Relaxed structures from a DFT study of interstitial Fe at the 90° Shockley partial in Si (Fd-3m)

They can include metastable forms and reference structures, such as a clean host or a free molecule. Learned potentials proposed many of the starting structures, and made any amorphous part.

The defect in the dipole's cell (FeSi576, charge +2, net moment 2.6 μB), relaxed in r2SCAN:
577
Lattice="18.8433 -18.9121 -0.0004 21.0148 18.9121 -0.0003 0 0 15.3992" pbc="T T T"
Si 23.08 -12.991 0.046
Si 18.669 -12.202 0.042
Si 25.254 -12.158 0.036
Si 11.922 -9.857 0.033
Si 14.163 -9.055 0
Si 9.705 -5.789 0.048
Si 30.705 5.781 0.032
Si 26.254 9.059 0
Si 28.493 9.858 0.033
Si 15.168 12.17 0.037
Si 21.755 12.212 0.042
Si 17.345 12.996 0.046
Si 21.007 -16.152 0.107
Si 16.56 -15.346 0.096
Si 16.453 -12.987 0.051
Si 7.475 -6.655 0.053
Si 9.695 -3.373 0.069
Si 31.77 -2.871 0.121
Si 5.07 -2.749 0.112
Si 35.363 2.757 0.122
Si 8.646 2.895 0.13
Si 30.747 3.338 0.084
Si 4.342 3.567 0.105
Si 32.942 6.649 0.052
Si 23.971 12.998 0.051
Si 17.25 15.349 0.11
Si 23.872 15.359 0.097
Si 19.426 16.159 0.107
Si 37.963 -0.394 0.202
Si 2.485 0.403 0.199
Si 4.741 -0.394 0.265
Si 35.711 0.408 0.288
Si 9.089 0.618 0.534
Si 31.304 -0.606 0.577
Si 11.359 0.627 1.422
Si 29.035 -0.609 1.504
Si 15.74 -0.397 1.686
Si 18.001 0.395 1.747
Si 24.663 0.409 1.701
Si 26.363 -5.93 1.842
Si 26.418 -3.592 1.808
Si 13.146 -3.475 1.822
Si 19.894 -3.541 1.823
Si 28.629 -2.905 1.792
Si 15.445 -2.743 1.815
Si 22.13 -2.737 1.814
Si 22.402 -0.387 1.75
Si 18.283 2.745 1.81
Si 24.971 2.753 1.814
Si 11.774 2.909 1.781
Si 27.273 3.492 1.849
Si 13.988 3.596 1.797
Si 20.518 3.551 1.821
Si 14.051 5.935 1.839
Si 15.291 -9.837 1.93
Si 21.942 -9.844 1.917
Si 28.518 -9.796 1.862
Si 17.522 -9.055 1.917
Si 24.138 -9.04 1.906
Si 30.735 -6.784 1.859
Si 17.555 -6.691 1.874
Si 24.157 -6.696 1.864
Si 13.082 -5.856 1.878
Si 19.787 -5.901 1.864
Si 20.629 5.911 1.863
Si 27.335 5.87 1.88
Si 16.256 6.704 1.861
Si 22.86 6.702 1.873
Si 9.684 6.799 1.857
Si 16.28 9.049 1.904
Si 22.898 9.066 1.917
Si 11.902 9.811 1.862
Si 25.129 9.849 1.929
Si 18.477 9.852 1.916
Si 17.695 -16.142 2.031
Si 19.894 -15.349 2.023
Si 13.09 -13.014 1.986
Si 19.783 -12.993 1.974
Si 15.317 -12.207 1.97
Si 21.982 -12.2 1.964
Si 10.813 -9.028 1.959
Si 10.826 -6.622 1.96
Si 32.912 -5.973 1.961
Si 6.319 -5.887 1.984
Si 32.854 -3.637 2.037
Si 6.246 -3.515 2.023
Si 34.99 -2.761 2.04
Si 8.467 -2.65 2.03
Si 5.438 2.767 2.041
Si 34.192 3.53 2.033
Si 7.568 3.66 2.042
Si 7.505 5.992 1.968
Si 29.595 6.62 1.956
Si 29.611 9.03 1.954
Si 18.443 12.207 1.966
Si 25.107 12.22 1.97
Si 20.642 13.002 1.973
Si 20.537 15.359 2.025
Si 22.735 16.151 2.03
Si 1.417 -0.4 2.119
Si 39.026 0.411 2.122
Si 31.977 2.659 2.053
Si 34.626 -0.417 2.219
Si 5.807 0.421 2.213
Si 8.086 -0.313 2.394
Si 32.35 0.328 2.409
Si 12.372 -0.307 3.416
Si 28.02 0.328 3.465
Si 25.736 -0.397 3.602
Si 14.665 0.405 3.587
Si 29.646 -3.745 3.74
Si 16.548 -3.539 3.747
Si 23.195 -3.53 3.744
Si 18.808 -2.751 3.744
Si 25.416 -2.741 3.723
Si 12.023 -2.648 3.739
Si 19.076 -0.399 3.679
Si 21.33 0.41 3.682
Si 14.995 2.749 3.715
Si 21.606 2.761 3.742
Si 17.217 3.539 3.737
Si 23.868 3.551 3.746
Si 10.772 3.757 3.731
Si 18.634 -9.84 3.848
Si 25.222 -9.825 3.836
Si 20.849 -9.049 3.837
Si 27.42 -9.05 3.789
Si 14.195 -6.667 3.808
Si 20.879 -6.689 3.794
Si 27.421 -6.73 3.771
Si 29.64 -6.051 3.771
Si 16.448 -5.902 3.794
Si 23.093 -5.888 3.784
Si 28.4 2.663 3.758
Si 17.322 5.896 3.781
Si 23.968 5.914 3.792
Si 10.777 6.062 3.771
Si 12.996 6.741 3.768
Si 19.536 6.699 3.792
Si 26.22 6.681 3.81
Si 12.999 9.061 3.789
Si 19.571 9.058 3.836
Si 26.254 9.061 3.849
Si 15.195 9.838 3.831
Si 21.785 9.851 3.846
Si 16.561 -15.347 3.949
Si 16.453 -12.987 3.901
Si 23.08 -12.992 3.896
Si 18.669 -12.201 3.892
Si 25.254 -12.159 3.886
Si 11.928 -9.847 3.884
Si 14.166 -9.048 3.851
Si 7.476 -6.657 3.901
Si 9.705 -5.789 3.897
Si 9.695 -3.373 3.918
Si 30.729 3.387 3.927
Si 30.718 5.8 3.897
Si 32.948 6.667 3.904
Si 28.494 9.855 3.88
Si 15.166 12.175 3.881
Si 21.755 12.212 3.892
Si 17.342 13.001 3.895
Si 23.971 12.998 3.9
Si 23.872 15.359 3.947
Si 21.007 -16.152 3.957
Si 31.773 -2.882 3.976
Si 5.07 -2.749 3.961
Si 37.949 -0.393 4.048
Si 2.486 0.403 4.05
Si 35.365 2.758 3.968
Si 8.646 2.895 3.979
Si 4.342 3.567 3.955
Si 17.244 15.353 3.955
Si 19.421 16.161 3.956
Si 4.742 -0.393 4.115
Si 35.693 0.403 4.118
Si 31.335 -0.606 4.388
Si 9.089 0.618 4.383
Si 29.067 -0.616 5.291
Si 11.358 0.627 5.271
Si 15.74 -0.396 5.536
Si 24.662 0.41 5.545
Si 28.643 -2.898 5.639
Si 22.404 -0.385 5.602
Si 18.002 0.395 5.599
Si 11.774 2.909 5.63
Si 13.988 3.597 5.647
Si 28.517 -9.798 5.712
Si 30.735 -6.786 5.708
Si 17.555 -6.69 5.724
Si 24.16 -6.693 5.714
Si 13.083 -5.854 5.728
Si 19.787 -5.9 5.714
Si 26.366 -5.924 5.691
Si 26.429 -3.586 5.653
Si 13.146 -3.474 5.672
Si 19.895 -3.54 5.674
Si 15.446 -2.742 5.666
Si 22.13 -2.735 5.664
Si 18.283 2.745 5.66
Si 24.968 2.754 5.666
Si 27.267 3.494 5.679
Si 20.518 3.551 5.67
Si 14.05 5.936 5.689
Si 20.629 5.911 5.713
Si 27.335 5.872 5.73
Si 16.256 6.704 5.709
Si 22.86 6.702 5.722
Si 9.684 6.798 5.708
Si 11.901 9.809 5.712
Si 13.091 -13.013 5.834
Si 19.783 -12.992 5.823
Si 15.317 -12.207 5.82
Si 21.982 -12.199 5.814
Si 15.292 -9.836 5.78
Si 21.943 -9.843 5.767
Si 17.523 -9.054 5.767
Si 10.813 -9.023 5.809
Si 24.14 -9.038 5.755
Si 10.826 -6.619 5.811
Si 32.915 -5.981 5.813
Si 6.319 -5.887 5.831
Si 7.505 5.991 5.818
Si 29.593 6.636 5.807
Si 16.279 9.05 5.752
Si 29.609 9.039 5.808
Si 22.898 9.066 5.766
Si 25.128 9.85 5.779
Si 18.477 9.853 5.765
Si 18.442 12.208 5.813
Si 25.107 12.22 5.819
Si 20.641 13.002 5.822
Si 17.697 -16.141 5.881
Si 19.896 -15.349 5.874
Si 32.856 -3.65 5.886
Si 6.246 -3.515 5.872
Si 34.987 -2.759 5.888
Si 8.467 -2.65 5.88
Si 31.962 2.661 5.882
Si 5.438 2.767 5.891
Si 34.183 3.527 5.875
Si 7.567 3.66 5.892
Si 20.535 15.359 5.872
Si 22.735 16.151 5.879
Si 1.414 -0.4 5.967
Si 39.022 0.41 5.965
Si 34.623 -0.412 6.063
Si 5.808 0.42 6.063
Si 8.087 -0.313 6.243
Si 32.344 0.325 6.241
Si 12.371 -0.306 7.266
Si 28.043 0.321 7.273
Si 25.75 -0.394 7.437
Si 14.664 0.406 7.436
Si 19.078 -0.399 7.531
Si 21.332 0.41 7.533
Si 27.42 -9.05 7.639
Si 20.881 -6.688 7.644
Si 27.422 -6.73 7.619
Si 29.641 -6.052 7.621
Si 16.449 -5.902 7.644
Si 23.095 -5.886 7.633
Si 29.649 -3.748 7.587
Si 16.548 -3.538 7.597
Si 23.199 -3.528 7.591
Si 18.808 -2.751 7.594
Si 25.42 -2.737 7.567
Si 12.023 -2.647 7.589
Si 14.995 2.75 7.564
Si 28.396 2.662 7.59
Si 21.604 2.762 7.593
Si 17.216 3.54 7.587
Si 23.864 3.553 7.594
Si 10.772 3.756 7.581
Si 17.321 5.898 7.631
Si 23.967 5.915 7.642
Si 10.777 6.061 7.621
Si 12.995 6.74 7.619
Si 19.536 6.699 7.641
Si 12.998 9.061 7.64
Si 16.454 -12.986 7.75
Si 23.08 -12.992 7.746
Si 18.67 -12.201 7.742
Si 25.254 -12.159 7.736
Si 11.928 -9.845 7.733
Si 18.635 -9.839 7.697
Si 25.222 -9.825 7.685
Si 14.167 -9.046 7.7
Si 20.85 -9.048 7.686
Si 14.195 -6.666 7.658
Si 9.705 -5.787 7.748
Si 30.716 5.805 7.742
Si 26.219 6.684 7.656
Si 19.571 9.058 7.685
Si 26.253 9.064 7.699
Si 15.197 9.832 7.682
Si 21.785 9.851 7.696
Si 28.491 9.864 7.729
Si 15.169 12.166 7.731
Si 21.755 12.212 7.74
Si 17.343 12.999 7.743
Si 23.971 12.998 7.75
Si 21.007 -16.152 7.807
Si 16.558 -15.346 7.796
Si 7.474 -6.651 7.752
Si 9.695 -3.372 7.769
Si 31.776 -2.886 7.822
Si 5.07 -2.75 7.811
Si 35.361 2.76 7.81
Si 8.646 2.895 7.829
Si 30.724 3.391 7.761
Si 4.342 3.567 7.805
Si 32.948 6.669 7.751
Si 17.243 15.353 7.8
Si 23.872 15.358 7.796
Si 19.422 16.16 7.805
Si 37.951 -0.394 7.895
Si 2.486 0.402 7.897
Si 4.742 -0.394 7.963
Si 35.696 0.405 7.959
Si 31.33 -0.608 8.218
Si 9.089 0.617 8.234
Si 29.063 -0.614 9.12
Si 11.358 0.627 9.122
Si 15.738 -0.396 9.386
Si 22.414 -0.384 9.449
Si 17.999 0.396 9.447
Si 24.677 0.409 9.386
Si 26.367 -5.924 9.539
Si 26.43 -3.585 9.498
Si 13.146 -3.474 9.522
Si 19.897 -3.539 9.522
Si 28.644 -2.895 9.484
Si 15.444 -2.742 9.515
Si 22.132 -2.734 9.511
Si 18.281 2.746 9.509
Si 24.967 2.755 9.512
Si 11.774 2.909 9.481
Si 27.264 3.495 9.513
Si 13.988 3.596 9.497
Si 20.516 3.552 9.52
Si 14.051 5.935 9.539
Si 15.292 -9.835 9.629
Si 21.943 -9.843 9.617
Si 28.517 -9.799 9.562
Si 17.523 -9.053 9.617
Si 24.14 -9.037 9.605
Si 30.735 -6.785 9.559
Si 17.556 -6.689 9.573
Si 24.161 -6.693 9.563
Si 13.082 -5.854 9.578
Si 19.788 -5.9 9.564
Si 20.628 5.912 9.563
Si 27.333 5.874 9.575
Si 29.588 6.645 9.647
Si 16.256 6.704 9.561
Si 22.859 6.703 9.571
Si 9.684 6.797 9.557
Si 16.28 9.049 9.604
Si 22.897 9.067 9.616
Si 11.901 9.81 9.563
Si 25.128 9.85 9.629
Si 18.477 9.852 9.615
Si 17.695 -16.141 9.728
Si 19.895 -15.349 9.723
Si 13.092 -13.01 9.681
Si 19.783 -12.992 9.673
Si 15.319 -12.206 9.668
Si 21.982 -12.198 9.664
Si 10.813 -9.023 9.658
Si 10.826 -6.619 9.661
Si 32.917 -5.988 9.661
Si 6.319 -5.887 9.684
Si 32.862 -3.658 9.727
Si 6.246 -3.514 9.723
Si 34.989 -2.762 9.734
Si 8.467 -2.65 9.73
Si 31.96 2.674 9.716
Si 5.438 2.767 9.74
Si 34.184 3.532 9.72
Si 7.568 3.659 9.741
Si 7.505 5.991 9.668
Si 29.606 9.045 9.654
Si 18.443 12.207 9.661
Si 25.107 12.22 9.67
Si 20.642 13.001 9.672
Si 20.537 15.358 9.72
Si 22.736 16.151 9.729
Si 1.418 -0.4 9.815
Si 39.027 0.412 9.809
Si 34.628 -0.415 9.903
Si 5.807 0.42 9.912
Si 8.086 -0.314 10.094
Si 32.354 0.34 10.052
Si 12.371 -0.306 11.116
Si 28.052 0.335 11.106
Si 25.757 -0.396 11.285
Si 14.664 0.405 11.287
Si 29.646 -3.74 11.436
Si 16.547 -3.539 11.446
Si 23.198 -3.528 11.439
Si 18.807 -2.751 11.442
Si 25.421 -2.738 11.413
Si 12.023 -2.648 11.439
Si 19.076 -0.399 11.377
Si 21.329 0.411 11.375
Si 14.995 2.749 11.415
Si 28.391 2.673 11.428
Si 21.603 2.762 11.442
Si 17.216 3.539 11.438
Si 23.863 3.553 11.441
Si 10.772 3.757 11.431
Si 18.635 -9.84 11.547
Si 25.223 -9.824 11.535
Si 14.166 -9.047 11.549
Si 20.85 -9.048 11.536
Si 27.42 -9.05 11.488
Si 14.195 -6.666 11.507
Si 20.881 -6.688 11.493
Si 27.422 -6.73 11.468
Si 29.64 -6.048 11.472
Si 16.448 -5.902 11.493
Si 23.095 -5.886 11.482
Si 17.322 5.897 11.482
Si 23.966 5.915 11.491
Si 10.777 6.062 11.471
Si 12.996 6.74 11.469
Si 19.536 6.699 11.492
Si 26.219 6.681 11.504
Si 12.999 9.061 11.49
Si 19.571 9.059 11.536
Si 26.253 9.061 11.55
Si 15.197 9.836 11.534
Si 21.785 9.851 11.546
Si 16.56 -15.346 11.646
Si 16.454 -12.986 11.599
Si 23.08 -12.992 11.596
Si 18.67 -12.201 11.592
Si 25.254 -12.159 11.586
Si 11.928 -9.846 11.583
Si 7.474 -6.655 11.603
Si 9.705 -5.789 11.598
Si 9.695 -3.373 11.619
Si 30.711 3.418 11.582
Si 30.711 5.824 11.581
Si 32.949 6.668 11.599
Si 28.492 9.859 11.582
Si 15.168 12.171 11.585
Si 21.755 12.212 11.591
Si 17.345 12.996 11.592
Si 23.971 12.998 11.6
Si 17.249 15.348 11.644
Si 23.872 15.358 11.646
Si 21.007 -16.152 11.656
Si 31.785 -2.906 11.668
Si 5.07 -2.749 11.661
Si 37.965 -0.395 11.741
Si 2.485 0.403 11.748
Si 35.362 2.758 11.655
Si 8.646 2.895 11.679
Si 4.342 3.567 11.654
Si 19.426 16.159 11.654
Si 4.741 -0.394 11.814
Si 35.714 0.407 11.79
Si 31.366 -0.617 12.015
Si 9.089 0.617 12.083
Si 29.081 -0.623 12.943
Si 11.358 0.627 12.972
Si 15.74 -0.396 13.236
Si 24.66 0.413 13.218
Si 26.428 -3.584 13.345
Si 28.646 -2.897 13.347
Si 22.401 -0.386 13.294
Si 18.001 0.395 13.297
Si 11.774 2.909 13.331
Si 13.988 3.596 13.347
Si 28.518 -9.797 13.412
Si 30.736 -6.782 13.408
Si 17.553 -6.693 13.423
Si 24.162 -6.691 13.412
Si 13.082 -5.856 13.428
Si 19.786 -5.902 13.413
Si 26.37 -5.924 13.388
Si 13.146 -3.475 13.372
Si 19.893 -3.541 13.371
Si 15.445 -2.742 13.365
Si 22.128 -2.736 13.358
Si 18.283 2.745 13.36
Si 24.962 2.756 13.362
Si 27.262 3.489 13.358
Si 20.518 3.551 13.371
Si 14.051 5.935 13.389
Si 20.628 5.911 13.413
Si 27.331 5.869 13.426
Si 16.256 6.704 13.411
Si 22.86 6.702 13.422
Si 9.685 6.799 13.407
Si 11.902 9.812 13.412
Si 13.084 -13.023 13.531
Si 19.784 -12.992 13.523
Si 15.315 -12.214 13.518
Si 21.983 -12.198 13.514
Si 15.288 -9.841 13.479
Si 21.944 -9.842 13.466
Si 17.52 -9.058 13.467
Si 10.812 -9.027 13.509
Si 24.141 -9.037 13.454
Si 10.825 -6.621 13.511
Si 32.917 -5.979 13.517
Si 6.319 -5.887 13.534
Si 31.944 2.681 13.52
Si 7.505 5.992 13.518
Si 29.588 6.63 13.501
Si 16.28 9.049 13.454
Si 29.607 9.036 13.509
Si 22.897 9.066 13.467
Si 25.129 9.849 13.479
Si 18.477 9.852 13.465
Si 18.443 12.208 13.513
Si 25.107 12.22 13.52
Si 20.642 13.001 13.522
Si 17.696 -16.141 13.579
Si 19.895 -15.349 13.573
Si 32.857 -3.644 13.59
Si 6.246 -3.515 13.573
Si 35.001 -2.782 13.587
Si 8.466 -2.65 13.58
Si 5.438 2.767 13.59
Si 34.194 3.513 13.577
Si 7.568 3.66 13.591
Si 20.537 15.358 13.573
Si 22.735 16.151 13.579
Si 1.415 -0.4 13.667
Si 39.023 0.411 13.665
Si 34.72 -0.431 13.763
Si 32.473 0.323 13.817
Si 5.807 0.42 13.763
Si 8.086 -0.313 13.944
Fe 30.252 0.863 14.44
Si 12.371 -0.306 14.966
Si 25.676 -0.423 15.131
Si 27.946 0.305 15.07
Si 14.664 0.405 15.136
Si 19.077 -0.4 15.228
Si 21.332 0.41 15.228
Si 27.42 -9.048 15.338
Si 20.876 -6.692 15.343
Si 27.421 -6.727 15.32
Si 29.641 -6.049 15.322
Si 16.447 -5.905 15.343
Si 23.091 -5.893 15.332
Si 29.646 -3.74 15.295
Si 16.547 -3.541 15.296
Si 23.184 -3.538 15.289
Si 18.808 -2.752 15.293
Si 25.409 -2.766 15.267
Si 12.023 -2.648 15.289
Si 14.995 2.749 15.264
Si 28.355 2.656 15.291
Si 21.605 2.761 15.293
Si 17.217 3.539 15.287
Si 23.866 3.552 15.295
Si 10.772 3.757 15.281
Si 17.322 5.897 15.331
Si 23.967 5.915 15.342
Si 10.777 6.062 15.321
Si 12.996 6.74 15.318
Si 19.536 6.699 15.342
Si 12.999 9.061 15.339
Si 18.633 -9.841 15.397
Si 25.223 -9.823 15.385
Si 20.848 -9.051 15.386
Si 14.192 -6.671 15.357
Si 26.221 6.679 15.357
Si 19.571 9.059 15.386
Si 15.197 9.835 15.384
Si 21.785 9.851 15.396
